Relaxed structures from a DFT study of Cr on Ru's site at the coherent twin boundary on (10-12) in Ru (P63/mmc)

They can include metastable forms and reference structures, such as a clean host or a free molecule. Learned potentials proposed many of the starting structures, and made any amorphous part.

A guest at one site (CrRu263, net moment 1 μB), relaxed in r2SCAN:
264
Lattice="8.1128 -6.3332 0 8.1128 6.3332 0 0 0 34.8499" pbc="T T T"
Ru 2.705 -0.403 0.463
Ru 5.409 -0.404 0.463
Ru 8.113 -0.404 0.462
Ru 10.817 -0.404 0.463
Ru 13.521 -0.403 0.463
Ru 8.113 5.932 0.466
Ru 5.409 -4.152 0.982
Ru 8.113 -4.153 0.984
Ru 10.817 -4.152 0.982
Ru 5.409 2.179 0.981
Ru 8.113 2.183 0.983
Ru 10.817 2.179 0.981
Ru 4.058 -2.146 2.018
Ru 6.761 -2.145 2.021
Ru 9.464 -2.145 2.021
Ru 12.168 -2.146 2.018
Ru 6.761 4.189 2.019
Ru 9.465 4.189 2.019
Ru 1.35 0.448 2.562
Ru 4.058 0.446 2.563
Ru 6.76 0.448 2.56
Ru 9.466 0.448 2.56
Ru 12.167 0.446 2.563
Ru 14.875 0.448 2.562
Ru 5.409 -3.867 3.62
Ru 8.113 -3.866 3.623
Ru 10.817 -3.867 3.62
Ru 5.408 2.469 3.619
Ru 8.113 2.466 3.616
Ru 10.817 2.469 3.619
Ru 2.705 -1.279 4.109
Ru 5.409 -1.276 4.113
Ru 8.113 -1.278 4.115
Ru 10.817 -1.276 4.113
Ru 13.521 -1.279 4.109
Ru 8.113 5.058 4.117
Ru 1.345 0.705 5.199
Ru 4.056 0.713 5.191
Ru 6.761 0.711 5.192
Ru 9.465 0.711 5.192
Ru 12.17 0.713 5.191
Ru 14.881 0.705 5.199
Ru 4.055 -3.04 5.721
Ru 6.769 -3.047 5.732
Ru 9.456 -3.047 5.732
Ru 12.17 -3.04 5.721
Ru 6.759 3.29 5.717
Ru 9.466 3.29 5.717
Ru 2.704 -1.04 6.688
Ru 5.41 -1.046 6.693
Ru 8.113 -1.048 6.691
Ru 10.815 -1.046 6.693
Ru 13.521 -1.04 6.688
Ru 8.113 5.284 6.686
Cr 8.113 -4.602 7.337
Ru 2.708 1.693 7.333
Ru 5.404 1.693 7.332
Ru 8.113 1.697 7.335
Ru 10.821 1.693 7.332
Ru 13.518 1.693 7.333
Ru 4.053 -2.75 8.637
Ru 12.173 -2.75 8.637
Ru 6.761 -2.749 8.646
Ru 9.465 -2.749 8.646
Ru 4.054 -0.162 8.638
Ru 6.765 -0.157 8.636
Ru 9.461 -0.157 8.636
Ru 12.171 -0.162 8.638
Ru 1.344 -0.137 8.62
Ru 14.881 -0.137 8.62
Ru 6.763 3.589 8.644
Ru 9.462 3.589 8.644
Ru 8.113 -4.643 9.947
Ru 2.701 1.7 9.945
Ru 13.525 1.7 9.945
Ru 5.408 1.693 9.95
Ru 8.113 1.695 9.95
Ru 10.817 1.693 9.95
Ru 2.697 -1.027 10.584
Ru 5.408 -1.027 10.59
Ru 8.113 -1.034 10.588
Ru 10.818 -1.027 10.59
Ru 13.529 -1.027 10.584
Ru 8.113 5.318 10.577
Ru 4.055 -3.026 11.555
Ru 6.76 -3.027 11.557
Ru 9.466 -3.027 11.557
Ru 12.17 -3.026 11.555
Ru 6.763 3.309 11.552
Ru 9.463 3.309 11.552
Ru 1.354 0.722 12.092
Ru 4.057 0.725 12.085
Ru 6.761 0.725 12.091
Ru 9.465 0.725 12.091
Ru 12.169 0.725 12.085
Ru 14.872 0.722 12.092
Ru 2.704 -1.264 13.163
Ru 5.409 -1.265 13.167
Ru 8.113 -1.266 13.167
Ru 10.817 -1.265 13.167
Ru 13.522 -1.264 13.163
Ru 8.113 5.065 13.164
Ru 5.408 -3.853 13.662
Ru 8.113 -3.856 13.663
Ru 10.818 -3.853 13.662
Ru 5.409 2.479 13.659
Ru 8.113 2.481 13.659
Ru 10.816 2.479 13.659
Ru 1.353 0.459 14.72
Ru 4.056 0.459 14.719
Ru 6.761 0.46 14.72
Ru 9.465 0.46 14.72
Ru 12.169 0.459 14.719
Ru 14.873 0.459 14.72
Ru 4.056 -2.134 15.259
Ru 6.761 -2.134 15.26
Ru 9.465 -2.134 15.26
Ru 12.169 -2.134 15.259
Ru 6.761 4.199 15.259
Ru 9.465 4.199 15.259
Ru 5.408 -4.142 16.297
Ru 8.113 -4.142 16.298
Ru 10.817 -4.142 16.297
Ru 5.409 2.192 16.296
Ru 8.113 2.19 16.298
Ru 10.817 2.192 16.296
Ru 2.704 -0.393 16.816
Ru 5.408 -0.393 16.817
Ru 8.113 -0.393 16.816
Ru 10.817 -0.393 16.817
Ru 13.521 -0.393 16.816
Ru 8.113 5.94 16.816
Ru 4.056 -2.414 17.884
Ru 6.761 -2.413 17.884
Ru 9.465 -2.413 17.884
Ru 12.169 -2.414 17.884
Ru 6.76 3.92 17.883
Ru 9.465 3.92 17.883
Ru 6.761 -4.998 18.403
Ru 9.465 -4.998 18.403
Ru 4.057 1.335 18.403
Ru 6.76 1.335 18.403
Ru 9.465 1.335 18.403
Ru 12.169 1.335 18.403
Ru 2.704 -0.673 19.441
Ru 5.409 -0.673 19.44
Ru 8.113 -0.673 19.441
Ru 10.817 -0.673 19.44
Ru 13.521 -0.673 19.441
Ru 8.113 5.66 19.44
Ru 5.408 -3.266 19.981
Ru 8.113 -3.266 19.981
Ru 10.817 -3.266 19.981
Ru 5.409 3.067 19.981
Ru 8.113 3.067 19.981
Ru 10.817 3.067 19.981
Ru 1.352 1.048 21.039
Ru 4.056 1.048 21.039
Ru 6.761 1.048 21.039
Ru 9.465 1.048 21.039
Ru 12.169 1.048 21.039
Ru 14.873 1.048 21.039
Ru 4.057 -1.541 21.534
Ru 6.761 -1.542 21.534
Ru 9.465 -1.542 21.534
Ru 12.169 -1.541 21.534
Ru 6.761 4.792 21.534
Ru 9.465 4.792 21.534
Ru 5.409 -3.531 22.613
Ru 8.113 -3.532 22.613
Ru 10.817 -3.531 22.613
Ru 5.409 2.802 22.613
Ru 8.113 2.802 22.613
Ru 10.817 2.802 22.613
Ru 8.113 -6.113 23.144
Ru 2.704 0.22 23.144
Ru 5.409 0.22 23.143
Ru 8.113 0.22 23.144
Ru 10.817 0.22 23.143
Ru 13.521 0.22 23.144
Ru 4.056 -1.778 24.114
Ru 6.761 -1.778 24.113
Ru 9.465 -1.778 24.113
Ru 12.169 -1.778 24.114
Ru 6.761 4.555 24.113
Ru 9.465 4.555 24.113
Ru 6.761 -4.508 24.755
Ru 9.465 -4.508 24.755
Ru 4.056 1.825 24.755
Ru 6.761 1.825 24.755
Ru 9.465 1.825 24.755
Ru 12.169 1.825 24.755
Ru 5.409 -2.656 26.064
Ru 8.113 -2.656 26.064
Ru 10.817 -2.656 26.064
Ru 2.704 -0.067 26.065
Ru 5.409 -0.067 26.065
Ru 8.113 -0.067 26.065
Ru 10.817 -0.067 26.065
Ru 13.521 -0.067 26.065
Ru 5.409 3.677 26.064
Ru 8.113 3.677 26.064
Ru 10.817 3.677 26.064
Ru 8.113 6.266 26.065
Ru 6.761 -4.509 27.375
Ru 9.465 -4.509 27.375
Ru 4.056 1.824 27.375
Ru 6.761 1.824 27.375
Ru 9.465 1.824 27.375
Ru 12.169 1.824 27.375
Ru 4.056 -1.782 28.016
Ru 6.761 -1.782 28.016
Ru 9.465 -1.782 28.016
Ru 12.169 -1.782 28.016
Ru 6.761 4.551 28.016
Ru 9.465 4.551 28.016
Ru 8.113 -6.117 28.985
Ru 2.704 0.216 28.985
Ru 5.408 0.216 28.984
Ru 8.113 0.216 28.985
Ru 10.817 0.216 28.984
Ru 13.521 0.216 28.985
Ru 5.409 -3.537 29.517
Ru 8.113 -3.537 29.517
Ru 10.817 -3.537 29.517
Ru 5.409 2.797 29.517
Ru 8.113 2.796 29.516
Ru 10.817 2.797 29.517
Ru 4.056 -1.548 30.596
Ru 6.761 -1.547 30.596
Ru 9.465 -1.547 30.596
Ru 12.169 -1.548 30.596
Ru 6.761 4.786 30.596
Ru 9.465 4.786 30.596
Ru 1.352 1.041 31.09
Ru 4.056 1.041 31.09
Ru 6.76 1.041 31.09
Ru 9.465 1.041 31.09
Ru 12.169 1.041 31.09
Ru 14.873 1.041 31.09
Ru 5.408 -3.273 32.149
Ru 8.113 -3.274 32.148
Ru 10.817 -3.273 32.149
Ru 5.409 3.06 32.148
Ru 8.113 3.06 32.149
Ru 10.817 3.06 32.148
Ru 2.704 -0.68 32.689
Ru 5.409 -0.681 32.689
Ru 8.113 -0.68 32.69
Ru 10.817 -0.681 32.689
Ru 13.522 -0.68 32.689
Ru 8.113 5.652 32.689
Ru 6.761 -5.006 33.727
Ru 9.465 -5.006 33.727
Ru 4.056 1.326 33.726
Ru 6.761 1.326 33.726
Ru 9.465 1.326 33.726
Ru 12.169 1.326 33.726
Ru 4.056 -2.423 34.246
Ru 6.76 -2.423 34.247
Ru 9.465 -2.423 34.247
Ru 12.169 -2.423 34.246
Ru 6.761 3.91 34.246
Ru 9.465 3.91 34.246

A guest at one site (CrRu263, net moment 1 μB), relaxed in r2SCAN:
264
Lattice="8.1128 -6.3332 0 8.1128 6.3332 0 0 0 34.8499" pbc="T T T"
Ru 2.708 -0.398 0.461
Ru 5.414 -0.394 0.457
Cr 8.113 -0.395 0.463
Ru 10.811 -0.394 0.457
Ru 13.518 -0.398 0.461
Ru 8.113 5.936 0.462
Ru 5.409 -4.145 0.98
Ru 8.113 -4.143 0.981
Ru 10.817 -4.145 0.98
Ru 5.41 2.184 0.978
Ru 8.113 2.175 0.982
Ru 10.816 2.184 0.978
Ru 4.057 -2.139 2.016
Ru 6.768 -2.136 2.014
Ru 9.458 -2.136 2.014
Ru 12.169 -2.139 2.016
Ru 6.76 4.194 2.019
Ru 9.466 4.194 2.019
Ru 6.769 0.454 2.547
Ru 9.457 0.454 2.547
Ru 1.352 0.456 2.557
Ru 4.057 0.455 2.557
Ru 12.169 0.455 2.557
Ru 14.874 0.456 2.557
Ru 5.41 -3.858 3.614
Ru 8.113 -3.859 3.615
Ru 10.816 -3.858 3.614
Ru 5.408 2.476 3.615
Ru 8.113 2.465 3.608
Ru 10.817 2.476 3.615
Ru 2.704 -1.271 4.106
Ru 5.409 -1.269 4.107
Ru 8.113 -1.27 4.104
Ru 10.817 -1.269 4.107
Ru 13.522 -1.271 4.106
Ru 8.113 5.062 4.108
Ru 1.353 0.718 5.189
Ru 4.056 0.721 5.186
Ru 6.762 0.719 5.188
Ru 9.464 0.719 5.188
Ru 12.17 0.721 5.186
Ru 14.873 0.718 5.189
Ru 4.057 -3.032 5.72
Ru 6.761 -3.032 5.72
Ru 9.465 -3.032 5.72
Ru 12.169 -3.032 5.72
Ru 6.76 3.299 5.717
Ru 9.466 3.299 5.717
Ru 2.704 -1.035 6.687
Ru 5.408 -1.036 6.687
Ru 8.113 -1.033 6.685
Ru 10.818 -1.036 6.687
Ru 13.521 -1.035 6.687
Ru 8.113 5.294 6.686
Ru 8.113 -4.637 7.33
Ru 2.704 1.694 7.329
Ru 5.407 1.695 7.33
Ru 8.113 1.693 7.326
Ru 10.818 1.695 7.33
Ru 13.522 1.694 7.329
Ru 4.057 -2.748 8.64
Ru 6.76 -2.748 8.639
Ru 9.465 -2.748 8.639
Ru 12.169 -2.748 8.64
Ru 1.351 -0.158 8.638
Ru 4.057 -0.159 8.638
Ru 6.76 -0.159 8.638
Ru 9.466 -0.159 8.638
Ru 12.168 -0.159 8.638
Ru 14.875 -0.158 8.638
Ru 6.76 3.585 8.639
Ru 9.465 3.585 8.639
Ru 8.113 -4.64 9.948
Ru 2.704 1.693 9.949
Ru 5.409 1.693 9.948
Ru 8.113 1.693 9.947
Ru 10.817 1.693 9.948
Ru 13.521 1.693 9.949
Ru 2.704 -1.035 10.589
Ru 5.408 -1.035 10.589
Ru 8.113 -1.036 10.589
Ru 10.817 -1.035 10.589
Ru 13.522 -1.035 10.589
Ru 8.113 5.297 10.589
Ru 4.056 -3.033 11.558
Ru 6.761 -3.033 11.558
Ru 9.465 -3.033 11.558
Ru 12.169 -3.033 11.558
Ru 6.761 3.3 11.558
Ru 9.465 3.3 11.558
Ru 1.352 0.719 12.09
Ru 4.056 0.719 12.09
Ru 6.761 0.718 12.09
Ru 9.465 0.718 12.09
Ru 12.169 0.719 12.09
Ru 14.874 0.719 12.09
Ru 2.704 -1.271 13.168
Ru 5.409 -1.271 13.169
Ru 8.113 -1.271 13.169
Ru 10.817 -1.271 13.169
Ru 13.521 -1.271 13.168
Ru 8.113 5.062 13.168
Ru 5.409 -3.86 13.663
Ru 8.113 -3.86 13.663
Ru 10.817 -3.86 13.663
Ru 5.409 2.473 13.663
Ru 8.113 2.473 13.663
Ru 10.817 2.473 13.663
Ru 1.352 0.454 14.721
Ru 4.056 0.454 14.721
Ru 6.761 0.454 14.721
Ru 9.465 0.454 14.721
Ru 12.169 0.454 14.721
Ru 14.874 0.454 14.721
Ru 4.056 -2.139 15.262
Ru 6.761 -2.139 15.262
Ru 9.465 -2.139 15.262
Ru 12.169 -2.139 15.262
Ru 6.761 4.194 15.262
Ru 9.465 4.194 15.262
Ru 5.409 -4.147 16.299
Ru 8.113 -4.147 16.299
Ru 10.817 -4.147 16.299
Ru 5.409 2.186 16.299
Ru 8.113 2.186 16.299
Ru 10.817 2.186 16.299
Ru 2.704 -0.398 16.818
Ru 5.409 -0.398 16.818
Ru 8.113 -0.398 16.819
Ru 10.817 -0.398 16.818
Ru 13.521 -0.398 16.818
Ru 8.113 5.935 16.818
Ru 4.056 -2.418 17.885
Ru 6.761 -2.418 17.885
Ru 9.465 -2.418 17.885
Ru 12.169 -2.418 17.885
Ru 6.761 3.915 17.885
Ru 9.465 3.915 17.885
Ru 6.761 -5.002 18.405
Ru 9.465 -5.002 18.405
Ru 4.056 1.331 18.405
Ru 6.761 1.331 18.405
Ru 9.465 1.331 18.405
Ru 12.169 1.331 18.405
Ru 2.704 -0.677 19.442
Ru 5.409 -0.677 19.442
Ru 8.113 -0.677 19.442
Ru 10.817 -0.677 19.442
Ru 13.521 -0.677 19.442
Ru 8.113 5.656 19.442
Ru 5.409 -3.27 19.983
Ru 8.113 -3.27 19.983
Ru 10.817 -3.27 19.983
Ru 5.409 3.063 19.983
Ru 8.113 3.063 19.983
Ru 10.817 3.063 19.983
Ru 1.352 1.045 21.041
Ru 4.056 1.045 21.041
Ru 6.761 1.045 21.041
Ru 9.465 1.045 21.041
Ru 12.169 1.045 21.041
Ru 14.874 1.045 21.041
Ru 4.056 -1.544 21.535
Ru 6.761 -1.544 21.535
Ru 9.465 -1.544 21.535
Ru 12.169 -1.544 21.535
Ru 6.761 4.789 21.535
Ru 9.465 4.789 21.535
Ru 5.409 -3.534 22.614
Ru 8.113 -3.534 22.614
Ru 10.817 -3.534 22.614
Ru 5.408 2.799 22.614
Ru 8.113 2.799 22.614
Ru 10.817 2.799 22.614
Ru 8.113 -6.116 23.146
Ru 2.704 0.218 23.146
Ru 5.409 0.218 23.146
Ru 8.113 0.218 23.145
Ru 10.817 0.218 23.146
Ru 13.521 0.218 23.146
Ru 4.057 -1.78 24.115
Ru 6.761 -1.78 24.115
Ru 9.465 -1.78 24.115
Ru 12.169 -1.78 24.115
Ru 6.761 4.553 24.114
Ru 9.465 4.553 24.114
Ru 6.76 -4.509 24.756
Ru 9.465 -4.509 24.756
Ru 4.056 1.825 24.756
Ru 6.76 1.824 24.756
Ru 9.465 1.824 24.756
Ru 12.169 1.825 24.756
Ru 5.409 -2.656 26.066
Ru 8.113 -2.656 26.066
Ru 10.817 -2.656 26.066
Ru 2.704 -0.067 26.067
Ru 5.409 -0.067 26.065
Ru 8.113 -0.067 26.065
Ru 10.817 -0.067 26.065
Ru 13.522 -0.067 26.067
Ru 5.409 3.677 26.066
Ru 8.113 3.677 26.066
Ru 10.817 3.677 26.066
Ru 8.113 6.265 26.062
Ru 6.761 -4.51 27.374
Ru 9.465 -4.51 27.374
Ru 4.056 1.824 27.376
Ru 6.761 1.823 27.375
Ru 9.465 1.823 27.375
Ru 12.169 1.824 27.376
Ru 4.056 -1.781 28.018
Ru 6.761 -1.78 28.017
Ru 9.465 -1.78 28.017
Ru 12.17 -1.781 28.018
Ru 6.761 4.554 28.016
Ru 9.464 4.554 28.016
Ru 8.113 -6.112 28.99
Ru 2.704 0.218 28.985
Ru 5.408 0.218 28.985
Ru 8.113 0.218 28.986
Ru 10.817 0.218 28.985
Ru 13.522 0.218 28.985
Ru 5.409 -3.533 29.52
Ru 8.113 -3.534 29.517
Ru 10.817 -3.533 29.52
Ru 5.409 2.799 29.516
Ru 8.113 2.799 29.518
Ru 10.817 2.799 29.516
Ru 4.056 -1.546 30.598
Ru 6.759 -1.547 30.596
Ru 9.466 -1.547 30.596
Ru 12.17 -1.546 30.598
Ru 6.761 4.788 30.595
Ru 9.465 4.788 30.595
Ru 1.352 1.046 31.091
Ru 4.057 1.043 31.09
Ru 6.762 1.044 31.09
Ru 9.464 1.044 31.09
Ru 12.169 1.043 31.09
Ru 14.874 1.046 31.091
Ru 5.409 -3.269 32.145
Ru 10.817 -3.269 32.145
Ru 5.41 3.062 32.148
Ru 8.113 3.062 32.149
Ru 10.816 3.062 32.148
Ru 8.113 -3.262 32.156
Ru 2.704 -0.677 32.688
Ru 5.411 -0.676 32.691
Ru 8.113 -0.68 32.699
Ru 10.815 -0.676 32.691
Ru 13.522 -0.677 32.688
Ru 8.113 5.657 32.689
Ru 6.764 -5.003 33.725
Ru 9.462 -5.003 33.725
Ru 4.056 1.331 33.726
Ru 6.76 1.324 33.731
Ru 9.466 1.324 33.731
Ru 12.169 1.331 33.726
Ru 4.057 -2.418 34.244
Ru 6.769 -2.41 34.245
Ru 9.457 -2.41 34.245
Ru 12.168 -2.418 34.244
Ru 6.762 3.915 34.244
Ru 9.464 3.915 34.244
